Relaxed structures from a DFT study of a free-standing 0.6 nm diameter [110] nanowire of Mo (Im-3m); 8 atoms per repeat

They can include metastable forms, forms that only their symmetry keeps from distorting, and reference structures, such as a clean host or a free molecule. Many lattices were held, and may come from another functional.

A wire (8 Mo atoms), relaxed in PBEsol:
8
Lattice="4.4605 0 0 0 16.2 0 0 -8.1 14.0296" pbc="T F F"
Mo 2.23 3.29 5.996
Mo 0 4.81 5.996
Mo 0 1.816 6.243
Mo 2.23 6.284 6.243
Mo 2.23 1.816 7.787
Mo 0 6.284 7.787
Mo 0 3.29 8.033
Mo 2.23 4.81 8.033

A wire (8 Mo atoms), relaxed in r2SCAN:
8
Lattice="4.4605 0 0 0 16.2 0 0 -8.1 14.0296" pbc="T F F"
Mo 2.23 3.285 5.99
Mo 0 4.816 5.989
Mo 0 1.792 6.236
Mo 2.23 6.308 6.238
Mo 2.23 1.791 7.792
Mo 0 6.309 7.793
Mo 0 3.285 8.04
Mo 2.23 4.815 8.04
